Relaxed surfaces of Pr2Zn2I (P63/mmc)

Miller indices refer to the conventional cell with roughly a = 4.4 Å, c = 16.4 Å. A slab's termination, or an adsorbate's site, needn't be the most stable one. Unless it was free, the lattice is the bulk crystal's, which may come from another functional.

A (0001) slab (4 I, 8 Pr and 8 Zn atoms), relaxed in r2SCAN+rVV10:
20
Lattice="4.3536 0 0 0 7.5406 0 0 0 32.1466" pbc="T T F"
I 0 0.04 7.816
Pr 2.177 6.365 10.033
Pr 0 2.416 10.105
Zn 2.177 3.787 11.786
Zn 0 7.525 11.94
Zn 2.177 1.26 12.017
Zn 0 5.025 11.961
Pr 0 2.528 13.808
Pr 2.177 6.271 13.808
I 2.177 3.773 16.069
I 0 7.538 16.078
Pr 2.177 1.242 18.338
Pr 0 5.04 18.339
Zn 0 2.51 20.129
Zn 2.177 3.785 20.206
Zn 2.177 6.286 20.186
Zn 0 7.523 20.36
Pr 2.177 1.356 22.041
Pr 0 4.944 22.113
I 2.177 3.731 24.332

A (11-24) slab (12 I, 24 Pr and 24 Zn atoms), relaxed in r2SCAN+rVV10:
60
Lattice="7.5406 0 0 0 18.7332 0 0 0 26.9319" pbc="T T F"
Pr 2.637 1.967 8.096
Pr 4.903 11.334 8.096
I 3.721 8.278 8.506
I 3.82 17.645 8.505
Zn 0.009 3.487 8.74
Zn 7.532 12.852 8.74
Zn 5.098 3.613 8.754
Zn 2.442 12.98 8.752
Pr 2.575 5.254 9.636
Pr 4.964 14.62 9.634
Pr 6.234 0.894 9.842
Pr 1.307 10.261 9.841
I 7.5 7.301 10.409
I 0.04 16.668 10.409
Zn 1.283 2.669 10.698
Zn 3.798 2.667 10.724
Zn 3.743 12.034 10.725
Zn 6.257 12.036 10.699
Pr 6.291 4.373 11.582
Pr 5.014 9.272 11.552
Pr 1.25 13.74 11.582
Pr 2.527 18.638 11.551
I 3.751 6.344 12.474
I 3.791 15.71 12.473
Zn 0.036 1.653 12.553
Zn 5.065 1.683 12.578
Zn 2.476 11.049 12.578
Zn 7.505 11.019 12.553
Pr 1.215 8.251 13.441
Pr 6.326 17.617 13.442
Pr 2.555 3.4 13.49
Pr 4.986 12.767 13.491
Zn 1.295 0.602 14.354
Zn 3.806 0.632 14.379
Zn 3.734 9.998 14.379
Zn 6.246 9.969 14.354
I 0.02 5.307 14.459
I 7.521 14.674 14.458
Pr 2.521 16.644 15.35
Pr 6.297 2.379 15.38
Pr 5.021 7.278 15.35
Pr 1.244 11.746 15.38
Zn 2.486 8.981 16.233
Zn 7.514 8.984 16.207
Zn 5.054 18.348 16.234
Zn 0.027 18.35 16.207
I 3.811 4.35 16.523
I 3.73 13.716 16.523
Pr 2.463 1.39 17.09
Pr 5.078 10.757 17.09
Pr 1.193 6.397 17.298
Pr 6.346 15.764 17.296
Zn 6.212 8.037 18.18
Zn 3.761 8.165 18.192
Zn 1.328 17.404 18.178
Zn 3.779 17.53 18.192
I 0.049 3.372 18.427
I 7.491 12.739 18.426
Pr 6.407 0.317 18.836
Pr 1.133 9.684 18.836

A (10-14) slab (8 I, 16 Pr and 16 Zn atoms), relaxed in r2SCAN+rVV10:
40
Lattice="4.3536 0 0 0 22.4179 0 0 0 25.7885" pbc="T T F"
Zn 0 1.503 8.034
Pr 2.177 3.533 8.337
I 0 6.213 8.494
I 0 17.324 8.587
Pr 0 20.722 8.56
Zn 2.177 0.524 8.726
Zn 2.177 11.926 8.832
Pr 0 13.954 9.138
Pr 2.177 8.762 9.42
Zn 0 11.011 9.733
Zn 2.177 21.238 10.619
Pr 0 1.101 10.978
Pr 2.177 18.153 11.094
I 2.177 3.625 11.511
Zn 0 9.201 11.521
I 2.177 14.841 11.459
Zn 0 20.404 11.576
Pr 2.177 11.501 11.898
Pr 0 6.108 12.014
Zn 2.177 8.383 12.447
Zn 0 18.696 13.342
Pr 2.177 20.972 13.774
Pr 0 15.579 13.887
Zn 2.177 6.676 14.213
I 0 1.037 14.279
I 0 12.238 14.326
Zn 2.177 17.878 14.266
Pr 0 8.927 14.694
Pr 2.177 3.561 14.811
Zn 0 5.843 15.169
Zn 2.177 16.066 16.053
Pr 0 18.315 16.367
Pr 2.177 13.122 16.645
Zn 0 15.15 16.953
Zn 0 4.138 17.062
Pr 2.177 6.357 17.229
I 2.177 9.754 17.203
I 2.177 20.865 17.294
Pr 0 1.129 17.451
Zn 2.177 3.158 17.755

A (10-12) slab (6 I, 12 Pr and 12 Zn atoms), relaxed in r2SCAN+rVV10:
30
Lattice="4.3536 0 0 0 18.2202 0 0 0 25.8568" pbc="T T F"
Zn 0 11.065 7.974
Pr 0 18.099 8.578
Zn 2.177 10.691 8.96
I 2.177 5.882 9.208
I 0 15.024 9.426
Pr 0 8.41 9.458
Pr 0 3.397 9.964
Zn 2.177 1.272 10.085
Pr 0 12.01 10.946
Zn 0 0.714 11.34
Zn 2.177 9.742 11.254
Pr 2.177 16.581 11.537
Zn 0 9.256 12.385
Pr 2.177 6.893 12.592
I 0 4.428 12.931
I 2.177 13.539 12.93
Pr 2.177 1.963 13.268
Zn 0 17.821 13.474
Pr 2.177 10.496 14.321
Zn 0 8.143 14.519
Zn 2.177 17.334 14.605
Pr 0 15.067 14.914
Zn 2.177 7.586 15.775
Pr 0 5.462 15.897
Pr 0 0.448 16.401
I 0 12.054 16.432
I 2.177 2.975 16.651
Zn 2.177 16.388 16.9
Pr 0 8.98 17.282
Zn 0 16.013 17.885

A (11-22) slab (10 I, 20 Pr and 20 Zn atoms), relaxed in r2SCAN+rVV10:
50
Lattice="7.5406 0 0 0 17.1485 0 0 0 27.035" pbc="T T F"
Pr 2.538 2.172 8.09
Zn 7.437 3.781 8.387
Zn 4.985 3.963 8.351
Pr 2.416 5.658 8.937
I 3.768 16.448 9.148
I 7.499 8.035 9.259
Pr 6.17 1.492 10.017
Pr 5.05 10.29 10.109
Zn 1.219 3.43 10.476
Zn 3.749 3.431 10.496
Zn 2.466 12.042 10.476
Zn 7.529 12.101 10.467
Pr 6.245 5.342 10.893
Pr 4.974 13.866 10.986
I 0.054 15.94 11.237
I 3.743 7.499 11.345
Pr 2.508 0.924 11.932
Pr 1.24 9.618 11.971
Zn 5.035 2.913 12.505
Zn 7.535 2.871 12.484
Zn 3.762 11.528 12.548
Zn 6.276 11.529 12.549
Pr 2.512 4.812 13.001
Pr 1.229 13.441 13.122
I 0 6.916 13.518
I 3.771 15.49 13.518
Pr 6.312 0.391 13.916
Pr 5.03 9.02 14.033
Zn 1.265 2.304 14.487
Zn 3.778 2.304 14.489
Zn 2.505 10.919 14.531
Zn 0.005 10.962 14.554
Pr 6.3 4.215 15.066
Pr 5.032 12.908 15.106
I 3.798 6.334 15.69
I 7.486 15.04 15.8
Pr 1.294 8.49 16.144
Pr 2.566 17.116 16.051
Zn 3.791 10.398 16.539
Zn 0.012 1.732 16.571
Zn 5.075 1.792 16.56
Zn 6.321 10.401 16.561
Pr 2.491 3.544 16.927
Pr 1.371 12.34 17.02
I 0.041 5.796 17.778
I 3.772 14.534 17.888
Pr 5.123 8.174 18.102
Zn 0.103 10.05 18.649
Zn 2.555 9.866 18.687
Pr 5 11.661 18.943

A (10-17) slab (12 I, 24 Pr and 24 Zn atoms, net moment 0.4 μB), relaxed in r2SCAN+rVV10 with the first 22 atoms held:
60
Lattice="4.3536 0 0 2.1768 31.1715 0 0 0 27.3385" pbc="T T F"
Pr 4.354 5.328 11.534
I 2.177 24.787 11.792
Pr 2.177 13.075 12.051
Zn 2.177 16.196 12.294
Pr 2.177 28.129 12.386
Zn 4.354 0.078 12.628
I 2.177 7.605 12.796
Zn 4.354 15.132 12.963
Pr 4.354 18.253 13.206
Zn 4.354 30.186 13.297
Pr 2.177 2.136 13.54
I 4.354 21.595 13.799
Pr 4.354 9.883 14.057
Zn 4.354 13.004 14.3
Pr 4.354 24.936 14.392
Zn 4.354 28.058 14.635
I 4.354 4.413 14.802
Zn 2.177 11.94 14.969
Pr 2.177 15.061 15.212
Zn 2.177 26.994 15.303
Pr 2.177 30.115 15.546
I 2.177 18.403 15.805
I 4.354 0.084 7.749
Pr 2.177 19.653 8.167
Zn 2.177 22.771 8.442
Pr 4.354 3.25 8.471
Zn 4.354 6.48 8.82
I 2.177 14.024 8.79
Zn 4.354 21.621 9.06
Zn 2.177 5.36 9.222
Pr 4.354 24.589 9.278
Pr 2.177 8.356 9.663
I 4.354 27.903 9.759
Pr 4.354 16.136 10.052
Zn 4.354 19.283 10.196
Pr 2.177 0.074 10.274
Zn 2.177 3.217 10.591
I 4.354 10.762 10.715
Zn 2.177 18.325 10.985
Zn 4.354 2.178 11.323
Pr 2.177 21.433 11.252
Pr 2.177 6.719 16.047
Pr 2.177 21.747 16.345
Zn 2.177 9.892 16.408
Zn 2.177 24.856 16.605
I 2.177 1.217 16.883
Zn 4.354 8.796 17.008
Pr 4.354 11.968 17.163
Zn 4.354 23.9 17.4
Pr 4.354 27.045 17.542
Pr 4.354 3.591 17.901
I 4.354 15.235 17.901
Zn 4.354 6.566 18.311
Pr 4.354 18.596 18.309
Zn 4.354 21.559 18.536
Zn 2.177 5.394 18.745
I 2.177 29.152 18.812
Pr 2.177 8.525 19.123
Zn 2.177 20.406 19.16
Pr 2.177 23.528 19.426

A (10-13) slab (8 I, 16 Pr and 16 Zn atoms, net moment 0.6 μB), relaxed in r2SCAN+rVV10 with the first 15 atoms held:
40
Lattice="4.3536 0 0 2.1768 20.0762 0 0 0 27.5139" pbc="T T F"
Pr 4.354 7.32 11.401
Zn 2.177 9.57 11.414
Pr 4.354 17.004 11.92
Zn 2.177 19.254 11.933
I 4.354 13.704 12.712
Zn 2.177 8.154 13.491
Pr 4.354 10.404 13.504
Pr 2.177 0.011 14.023
Zn 2.177 17.838 14.01
I 4.354 2.603 14.27
Pr 2.177 5.195 14.516
Zn 4.354 7.445 14.529
Pr 2.177 14.879 15.035
Zn 4.354 17.13 15.048
I 2.177 11.579 15.827
I 4.354 6.856 7.871
Zn 4.354 2.165 8.007
Pr 2.177 4.209 8.066
Zn 4.354 11.672 8.246
Pr 2.177 9.432 8.383
Zn 2.177 1.273 8.799
Pr 2.177 19.133 8.92
I 2.177 15.858 9.539
Zn 4.354 10.293 10.416
Pr 2.177 12.555 10.371
Zn 4.354 19.949 10.896
Pr 4.354 2.177 10.966
I 2.177 4.76 11.213
Zn 4.354 6.082 16.572
Pr 2.177 8.364 16.707
Zn 4.354 15.651 17.11
Pr 2.177 17.922 17.072
I 2.177 0.481 17.524
Pr 4.354 3.135 17.6
Zn 2.177 5.337 17.572
Pr 4.354 12.801 18.041
Zn 2.177 14.856 18.102
I 4.354 9.574 19.049
Pr 4.354 6.248 19.589
Zn 2.177 4.109 19.824

A (10-15) slab (10 I, 20 Pr and 20 Zn atoms, net moment 0.6 μB), relaxed in r2SCAN+rVV10 with the first 17 atoms held:
50
Lattice="4.3536 0 0 2.1768 25.1097 0 0 0 27.3901" pbc="T T F"
I 2.177 13.787 11.516
Pr 2.177 17.181 11.567
Zn 2.177 7.274 11.723
Pr 4.354 22.477 11.879
Zn 4.354 19.357 12.138
I 2.177 24.927 12.761
Zn 2.177 5.387 13.384
Pr 2.177 2.267 13.643
Zn 4.354 17.47 13.799
Pr 4.354 7.563 13.955
I 4.354 10.957 14.006
Pr 4.354 14.35 14.058
Zn 4.354 4.443 14.214
Pr 2.177 19.646 14.37
Zn 2.177 16.526 14.629
I 4.354 22.096 15.252
Zn 4.354 2.556 15.874
I 4.354 5.645 7.806
Zn 2.177 11.182 8.534
Pr 2.177 7.948 8.721
I 4.354 16.574 8.954
Zn 4.354 23.181 9.005
Pr 4.354 13.17 9.07
Pr 4.354 19.948 9.175
Zn 4.354 10.178 9.325
Pr 4.354 0.054 9.554
Zn 2.177 22.138 9.574
I 2.177 2.598 10.163
Zn 4.354 8.217 10.926
Pr 4.354 5.054 11.107
Zn 2.177 20.268 11.277
Pr 2.177 10.439 11.532
Pr 2.177 24.537 16.094
Zn 2.177 14.625 16.271
Pr 2.177 4.769 16.529
I 2.177 8.11 16.459
Pr 2.177 11.503 16.483
Zn 2.177 1.645 16.727
Pr 4.354 16.888 16.807
Zn 4.354 13.795 17.198
I 2.177 19.247 17.957
Pr 4.354 21.858 18.438
Zn 4.354 24.874 18.416
Zn 4.354 11.649 18.67
Pr 4.354 1.946 18.824
Pr 4.354 8.676 18.897
Zn 2.177 23.83 18.982
I 4.354 5.318 19.118
Pr 2.177 13.732 19.259
Zn 2.177 10.599 19.455

A (0001) slab (2 I, 4 Pr and 4 Zn atoms, net moment 0.8 μB), relaxed in r2SCAN+rVV10 with the first 4 atoms held:
10
Lattice="4.3536 0 0 -2.1768 3.7703 0 0 0 29.8664" pbc="T T F"
I 0 0 13.793
Pr 0 2.514 16.073
Zn 0 0 17.94
Zn 2.177 1.257 17.94
Pr 2.177 1.257 7.833
Zn 0 0 9.556
Zn 0 2.514 9.705
Pr 2.177 1.257 11.506
Pr 0 2.514 19.94
I 0 0 22.022

A (11-20) slab (10 I, 20 Pr and 20 Zn atoms), relaxed in r2SCAN+rVV10:
50
Lattice="7.5406 0 0 0 16.5866 0 0 0 24.2672" pbc="T T F"
I 0 0.001 7.731
I 0 8.293 7.731
Zn 7.484 4.147 7.841
Zn 0.056 12.44 7.84
Zn 5.006 4.147 7.858
Zn 2.534 12.44 7.86
Pr 2.448 2.338 7.981
Pr 2.448 5.955 7.981
Pr 5.094 10.632 7.981
Pr 5.094 14.248 7.981
I 3.771 0 9.899
I 3.771 8.293 9.899
Pr 6.246 2.185 9.982
Zn 1.208 4.147 10.035
Zn 3.736 4.147 10.037
Pr 6.246 6.108 9.982
Pr 1.295 10.478 9.981
Zn 3.804 12.44 10.037
Zn 6.332 12.44 10.036
Pr 1.295 14.402 9.981
I 0 0 12.134
Pr 2.507 2.157 12.134
Zn 5.016 4.147 12.134
Zn 7.513 4.147 12.134
Pr 2.507 6.136 12.134
I 0 8.294 12.134
Pr 5.033 10.45 12.134
Zn 0.027 12.44 12.134
Zn 2.525 12.44 12.134
Pr 5.033 14.429 12.134
Zn 1.208 4.147 14.232
Zn 3.736 4.147 14.23
Zn 3.804 12.44 14.23
Zn 6.332 12.44 14.231
Pr 6.246 2.185 14.285
Pr 6.246 6.108 14.285
Pr 1.295 10.478 14.286
Pr 1.295 14.402 14.286
I 3.771 0 14.368
I 3.771 8.293 14.368
Pr 2.448 2.338 16.286
Pr 2.448 5.955 16.286
Pr 5.094 10.632 16.286
Pr 5.094 14.248 16.286
Zn 5.006 4.147 16.409
Zn 7.484 4.147 16.426
Zn 0.056 12.44 16.427
Zn 2.534 12.44 16.407
I 0 0.001 16.536
I 0 8.293 16.536

A (10-10) slab (6 I, 12 Pr and 12 Zn atoms), relaxed in r2SCAN+rVV10:
30
Lattice="4.3536 0 0 0 16.5866 0 0 0 28.1277" pbc="T T F"
Zn 2.177 12.44 7.888
Pr 0 10.587 9.239
Pr 0 14.293 9.239
I 2.177 0.116 10.144
I 2.177 8.177 10.144
Zn 2.177 4.147 10.393
Zn 2.177 12.44 10.446
Zn 0 12.44 11.631
Pr 0 2.26 11.68
Pr 0 6.034 11.68
Pr 2.177 10.403 12.807
Pr 2.177 14.477 12.807
Zn 2.177 4.147 12.922
Zn 0 12.44 14.02
I 0 0 14.064
Zn 0 4.147 14.108
I 0 8.294 14.064
Zn 2.177 12.44 15.208
Pr 2.177 2.109 15.321
Pr 2.177 6.184 15.321
Pr 0 10.554 16.449
Pr 0 14.326 16.449
Zn 0 4.147 16.498
Zn 2.177 4.147 17.682
Zn 2.177 12.44 17.739
I 2.177 8.41 17.984
I 2.177 16.47 17.984
Pr 0 2.293 18.889
Pr 0 6 18.889
Zn 2.177 4.147 20.239

A (10-15) slab (10 I, 20 Pr and 20 Zn atoms, net moment 0.3 μB), relaxed in r2SCAN+rVV10 with the first 19 atoms held:
50
Lattice="4.3536 0 0 2.1768 25.1097 0 0 0 28.4278" pbc="T T F"
Zn 4.354 8.217 12.346
Pr 4.354 5.097 12.605
Zn 2.177 20.301 12.761
Pr 2.177 10.394 12.917
I 2.177 13.787 12.969
Pr 2.177 17.181 13.02
Zn 2.177 7.274 13.176
Pr 4.354 22.477 13.332
Zn 4.354 19.357 13.591
I 2.177 24.927 14.214
Zn 2.177 5.387 14.837
Pr 2.177 2.267 15.096
Zn 4.354 17.47 15.252
Pr 4.354 7.563 15.408
I 4.354 10.957 15.459
Pr 4.354 14.35 15.511
Zn 4.354 4.443 15.667
Pr 2.177 19.646 15.823
Zn 2.177 16.526 16.082
Zn 4.354 1.122 8.054
Pr 2.177 23.07 8.134
Zn 2.177 0.017 8.649
Pr 2.177 3.03 8.647
I 4.354 5.608 9.047
Zn 2.177 11.209 9.956
Pr 2.177 7.983 10.204
Zn 4.354 23.105 10.26
I 4.354 16.576 10.396
Pr 4.354 13.185 10.524
Pr 4.354 19.932 10.599
Zn 4.354 10.191 10.729
Pr 4.354 0.219 10.91
Zn 2.177 22.106 11.015
I 2.177 2.674 11.813
I 4.354 22.074 16.632
Zn 4.354 2.566 17.277
Pr 2.177 24.506 17.505
Zn 2.177 14.569 17.706
Pr 2.177 11.571 17.917
Pr 2.177 4.823 17.978
I 2.177 8.216 17.962
Zn 2.177 1.646 18.15
Pr 4.354 16.782 18.228
Zn 4.354 13.555 18.471
I 2.177 19.198 19.366
Pr 4.354 21.818 19.813
Zn 4.354 24.846 19.818
Pr 4.354 1.928 20.249
Zn 2.177 23.792 20.372
I 4.354 5.172 20.481
